Relaxed structures: amorphous C95H5 at 3.017 g/cm³

A learned potential made each cell by melting and quenching, and DFT then relaxed it at 0 K.

A cell of the glass, at a fixed density (C99H6), relaxed in r2SCAN+rVV10:
105
Lattice="8.6969 0 0 0 8.6969 0 0 0 8.6969" pbc="T T T"
C 1.413 2.794 0.001
C 3.948 8.595 0.012
C 4.331 3.617 0.074
C 6.024 6.987 0.062
C 5.673 3.499 0.249
C 7.593 2.301 0.312
C 8.172 8.579 0.31
C 3.108 1.022 0.618
C 0.982 6.669 0.558
C 2.29 4.646 0.802
C 5.082 8.121 0.775
H 2.234 0.447 0.919
C 3.723 4.454 0.953
C 7.343 0.865 1.14
C 0.491 7.887 1.077
C 6.388 5.953 1.227
C 6.401 4.315 1.288
C 1.857 5.948 1.303
C 7.607 3.378 1.369
C 5.846 0.545 1.453
C 1.517 3.428 1.466
H 7.35 6.28 1.634
H 0.145 5.017 1.748
C 0.166 3.96 1.94
C 3.504 1.764 1.951
C 4.651 7.543 2.061
C 1.113 8.509 2.102
C 4.381 4.971 2.21
C 5.286 6.243 2.227
C 5.07 1.533 2.318
C 7.991 1.357 2.352
C 2.392 2.785 2.542
C 0.576 1.062 2.578
C 7.363 2.639 2.68
C 5.605 4.102 2.735
C 2.112 6.247 2.77
C 2.134 7.829 2.967
C 3.678 8.146 3.036
C 3.938 0.926 3.115
C 5.895 2.633 3.067
C 3.346 5.302 3.25
C 1.383 1.944 3.422
C 8.296 3.631 3.371
C 8.34 6.137 3.508
C 0.987 5.892 3.645
C 2.844 3.858 3.688
C 5.65 6.254 3.695
C 7.852 7.4 3.813
C 6.178 4.881 4.047
C 6.496 7.479 3.989
C 7.684 4.835 4.108
C 0.589 2.98 4.224
C 4.238 6.157 4.29
C 1.607 8.332 4.399
C 2.016 1.122 4.514
C 3.449 1.437 4.476
C 5.957 2.311 4.533
C 3.797 7.541 4.531
C 1.664 3.936 4.689
C 0.066 8.245 4.735
C 5.973 8.587 4.683
C 6.7 1.115 4.83
C 3.58 2.927 4.78
C 1.146 5.339 4.99
C 8.106 0.941 5.2
C 4.745 8.429 5.2
C 4.974 2.926 5.407
C 2.473 7.613 5.388
C 0.184 2.181 5.457
C 5.437 4.533 5.511
C 8.318 5.074 5.507
C 4.274 5.342 5.459
H 6.831 6.68 5.599
C 1.603 1.812 5.845
C 2.38 3.177 5.759
C 2.042 6.227 5.845
C 3.979 0.791 5.857
C 8.634 7.813 6.23
C 7.312 5.995 6.266
C 3.24 5.477 6.488
C 8.067 0.377 6.627
C 8.587 4.189 6.65
H 6.047 8.298 6.574
C 2.816 8.587 6.584
C 4.665 1.981 6.66
C 8.508 2.879 6.724
C 6.155 5.176 6.811
C 2.786 3.974 6.996
C 1.824 0.961 7.121
C 6.663 0.194 7.218
C 8.048 6.861 7.243
C 5.886 1.509 7.426
H 6.543 4.392 7.446
C 4.036 6.5 7.361
C 5.333 6.205 7.636
C 0.315 0.796 7.734
C 3.67 2.85 7.653
C 0.556 4.867 7.719
C 3.501 7.844 7.67
C 0.093 2.226 8.101
C 1.758 4.158 8.134
C 0.338 6.13 8.075
C 2.554 1.889 8.215
C 7.192 7.775 8.166
C 6.34 2.455 8.329

A cell of the glass, at a fixed density (C97H4), relaxed in r2SCAN+rVV10:
101
Lattice="8.6333 0 0 0 8.6333 0 0 0 8.6333" pbc="T T T"
C 8.376 2.746 0.008
C 6.253 0.789 0.089
C 5.035 1.343 0.321
C 8.553 4.136 0.355
C 0.039 0.39 0.519
C 6.149 4.684 0.652
C 3.728 4.74 0.829
C 0.226 1.815 0.859
C 6.79 7.243 0.893
C 7.213 0.086 1.011
C 8.002 6.359 0.986
C 1.125 4.362 1.127
C 1.607 5.738 1.104
C 2.374 8.312 1.122
C 4.472 7.19 1.184
C 5.015 4.422 1.349
C 7.466 4.951 1.288
C 0.903 8.211 1.492
C 4.409 1.338 1.655
C 2.894 5.563 1.731
C 3.128 0.826 1.839
C 0.634 6.71 1.771
C 5.628 7.137 1.812
C 3.232 7.15 1.899
C 0.762 2.263 2.069
C 1.365 3.465 2.176
C 7.427 0.282 2.595
H 7.176 2.439 2.562
C 0.345 0.151 2.8
C 5.135 4.34 2.755
C 7.466 4.898 2.779
C 5.216 1.6 2.895
C 6.747 1.591 3.098
C 2.518 0.988 3.2
C 1.036 1.373 3.159
C 2.828 4.931 3.172
C 0.816 6.501 3.249
C 5.596 7.359 3.174
C 6.36 4.439 3.403
C 2.114 3.596 3.459
C 3.165 7.232 3.467
C 6.802 7.928 3.535
C 4.181 4.742 3.626
C 8.376 5.579 3.645
C 2.208 6.095 3.771
C 0.811 7.915 3.886
C 4.547 7.127 4.016
C 4.594 1.846 4.077
C 3.118 2.046 4.058
C 2.338 8.342 4.104
H 0.077 3.713 4.393
C 6.961 1.733 4.644
C 0.901 1.813 4.679
C 1.017 3.299 4.679
C 7.235 7.69 4.752
C 6.115 4.381 4.863
C 4.622 4.608 5.017
C 8.216 5.568 4.972
C 8.562 8.188 5.074
C 2.036 5.964 5.166
C 8.261 1.102 5.324
C 2.353 1.632 5.336
C 5.522 1.775 5.274
C 6.472 2.99 5.411
H 4.147 3.728 5.466
C 4.857 7.1 5.474
C 2.639 0.173 5.656
C 6.934 5.407 5.66
C 6.39 6.97 5.724
C 0.734 5.942 5.769
C 4.328 5.719 5.991
C 1.435 3.563 6.102
C 2.907 5.854 6.132
C 0.522 7.39 6.228
C 4.098 8.328 6.254
C 5.111 0.952 6.531
C 2.332 2.593 6.469
C 7.064 3.32 6.709
C 1.027 4.798 6.821
C 7.883 1.105 6.851
C 1.558 8.332 6.907
C 7.122 4.777 7.037
C 6.745 7.563 7.081
C 6.458 0.456 7.222
C 4.678 5.131 7.335
C 8.225 7.463 7.348
C 7.795 2.45 7.401
C 2.305 5.424 7.423
C 3.139 2.308 7.638
C 3.741 7.773 7.61
C 0.167 0.201 7.653
C 4.337 1.649 7.693
C 8.479 4.977 7.727
C 6.012 5.273 7.948
C 3.564 4.889 8.077
C 0.062 6.382 8.238
C 6.072 6.879 8.201
C 2.358 7.794 8.157
C 1.653 6.399 8.373
C 4.675 7.3 8.438
H 2.752 2.65 8.593

A cell of the glass, at a fixed density (C99H6), relaxed in r2SCAN+rVV10:
105
Lattice="8.6969 0 0 0 8.6969 0 0 0 8.6969" pbc="T T T"
C 0.253 7.91 0.087
C 6.521 3.664 0.158
C 1.915 3.723 0.285
C 3.777 6.934 0.303
C 7.91 0.116 0.637
C 3.177 2.776 0.561
C 7.662 4.563 0.641
C 5.124 4.219 0.762
C 0.177 6.582 0.806
C 2.333 5.1 0.919
C 2.759 7.901 0.9
C 2.465 1.58 0.993
C 4.956 0.775 1.056
C 0.811 3.069 1.159
C 6.917 5.569 1.338
C 6.998 8.034 1.276
C 5.611 8.166 1.257
C 3.429 0.503 1.42
C 4.789 7.051 1.403
C 4.029 3.493 1.63
C 5.687 5.255 1.61
C 1.303 6.04 1.613
H 7.555 1.489 1.782
C 8.471 3.95 1.811
C 7.627 6.748 1.752
C 1.472 2.179 1.937
C 5.523 1.739 2.183
C 3.12 4.627 2.175
C 2.103 7.243 2.248
C 6.821 2.086 2.309
H 0.924 0.483 2.485
C 0.746 4.945 2.514
C 5.048 6.145 2.54
C 4.535 2.638 2.847
C 3.162 0.479 2.899
C 7.501 3.251 2.863
C 1.955 4.195 3.022
C 1.727 8.657 3.007
C 3.829 5.559 3.186
C 1.877 2.699 3.306
C 7.349 6.968 3.294
C 3.314 1.883 3.549
C 2.907 6.764 3.478
C 5.95 6.923 3.452
C 1.122 5.089 3.946
C 3.718 8.043 3.939
C 5.104 3.468 3.994
C 5.211 7.933 4.108
C 8.116 3.167 4.188
C 8.068 7.784 4.235
C 4.104 4.52 4.336
C 0.828 2.643 4.405
C 1.763 6.357 4.527
C 1.572 0.132 4.566
C 5.915 0.301 4.635
C 7.335 0.164 4.736
C 0.351 4.182 4.816
C 0.771 7.58 4.928
C 3.576 1.474 5.038
C 3.024 0.065 5.103
C 5.785 2.775 5.247
C 0.961 1.441 5.257
H 5.416 5.571 5.317
C 7.39 2.575 5.376
C 3.191 4.564 5.375
H 7.313 6.422 5.418
C 5.192 1.372 5.464
C 7.946 1.136 5.678
C 2.679 5.913 5.727
H 3.547 6.562 5.675
C 2.582 2.083 6.039
C 8.476 4.719 6.136
C 7.293 5.714 6.225
C 5.825 5.207 6.254
C 2.824 3.55 6.42
C 0.719 7.721 6.407
C 5.523 3.677 6.461
C 7.917 3.391 6.644
C 3.176 8.558 6.65
C 7.369 0.445 7.03
C 5.58 0.625 6.965
C 4.619 8.205 6.958
C 4.167 3.538 7.227
C 2.148 6.088 7.184
C 1.987 7.652 7.193
C 2.86 1.314 7.286
C 0.427 2.856 7.306
C 0.851 5.145 7.289
C 8.277 7.774 7.314
C 6.622 3.336 7.415
C 5.049 5.785 7.38
C 1.554 3.818 7.468
C 7.58 6.43 7.513
C 4.659 7.036 7.715
C 3.972 2.261 8.02
C 0.409 1.796 8.125
H 6.685 6.664 8.068
C 4.321 4.768 8.181
C 7.728 1.211 8.326
C 5.249 1.487 8.334
C 1.765 1.096 8.387
C 6.567 2.232 8.398
C 8.485 5.558 8.396
C 3.12 5.654 8.533
C 1.669 8.294 8.549

A cell of the glass, at a fixed density (C100H6), relaxed in r2SCAN+rVV10:
106
Lattice="8.7259 0 0 0 8.7259 0 0 0 8.7259" pbc="T T T"
C 0.832 5.22 0.041
H 8.209 0.937 0.068
C 5.139 2.775 0.055
C 2.145 7.359 0.24
C 6.079 7.505 0.529
C 6.097 5.08 0.567
C 3.012 4.089 0.695
H 8.288 7.115 0.749
C 0.375 2.178 0.769
C 6.115 2.279 0.847
C 1.182 0.976 0.949
C 4.591 7.574 0.904
C 5.94 0.885 1.046
C 7.415 4.489 1.034
C 4.429 0.406 1.15
C 0.908 5.286 1.57
C 7.056 3.166 1.697
C 1.807 6.807 1.731
C 5.312 5.336 1.794
C 8.087 6.965 1.805
C 8.315 2.464 2.045
C 4.407 6.555 1.959
C 6.701 7.53 2.004
C 2.849 4.064 2.145
C 8.203 5.466 2.055
C 0.483 0.338 2.248
C 1.751 1.017 2.27
H 4.336 2.082 2.343
C 1.446 4.092 2.346
C 6.563 0.363 2.395
C 0.618 7.592 2.414
C 4.173 1.021 2.513
C 3.049 6.689 2.57
C 5.132 4.121 2.685
C 5.742 6.512 2.674
C 7.948 1.109 2.772
C 6.221 3.347 2.926
C 2.819 0.873 3.008
C 0.598 3.18 3.035
C 3.805 3.947 3.168
C 5.28 0.502 3.43
H 5.031 8.191 3.539
C 8.155 5.267 3.6
C 3.109 7.02 3.901
C 0.683 7.443 3.9
C 5.499 6.149 4.079
H 1.893 5.143 4.187
C 7.864 1.712 4.28
C 6.72 2.895 4.257
C 0.139 6.173 4.332
H 8.67 8.147 4.303
C 2.465 0.543 4.384
C 0.565 2.58 4.477
C 3.521 3.865 4.543
C 7.303 4.466 4.616
C 4.316 6.777 4.562
C 1.997 7.815 4.569
C 6.075 5.213 4.877
C 5.101 0.928 4.968
C 1.618 1.638 5.025
C 2.486 4.676 4.958
C 3.566 0.723 5.424
C 5.627 2.387 5.351
C 7.714 0.822 5.471
C 4.482 3.451 5.63
C 7.125 8.189 5.617
C 0.4 3.423 5.794
C 0.101 6.062 5.785
C 8.231 4.61 5.915
C 4.591 7.302 5.855
C 5.722 8.467 5.9
C 2.737 1.846 6.084
C 5.317 4.742 6.059
C 2.071 7.677 6.137
C 2.235 4.997 6.27
C 3.49 8.199 6.307
C 1.38 1.349 6.489
C 7.883 7.157 6.496
C 4.645 6.029 6.631
C 1.484 6.272 6.585
C 6.369 2.415 6.688
C 7.684 1.539 6.784
C 3.487 2.879 6.828
C 0.383 2.431 6.915
C 6.179 3.984 7.106
C 1.299 8.709 7.086
C 7.5 4.724 7.233
C 2.782 4.119 7.313
C 5.448 0.138 7.36
C 7.168 6.179 7.431
C 0.018 7.991 7.469
C 4.018 8.507 7.651
C 4.019 6.043 7.818
C 7.771 0.38 7.979
C 1.118 6.573 8.064
C 3.959 2.209 8.193
C 3.876 4.686 8.324
C 0.483 3.07 8.363
C 5.333 4.14 8.359
C 6.394 0.049 8.483
C 1.843 4.029 8.486
C 8.318 4.344 8.491
C 6.452 6.318 8.55
C 3.674 7.264 8.499
C 1.975 0.184 8.64
C 3.509 0.816 8.609
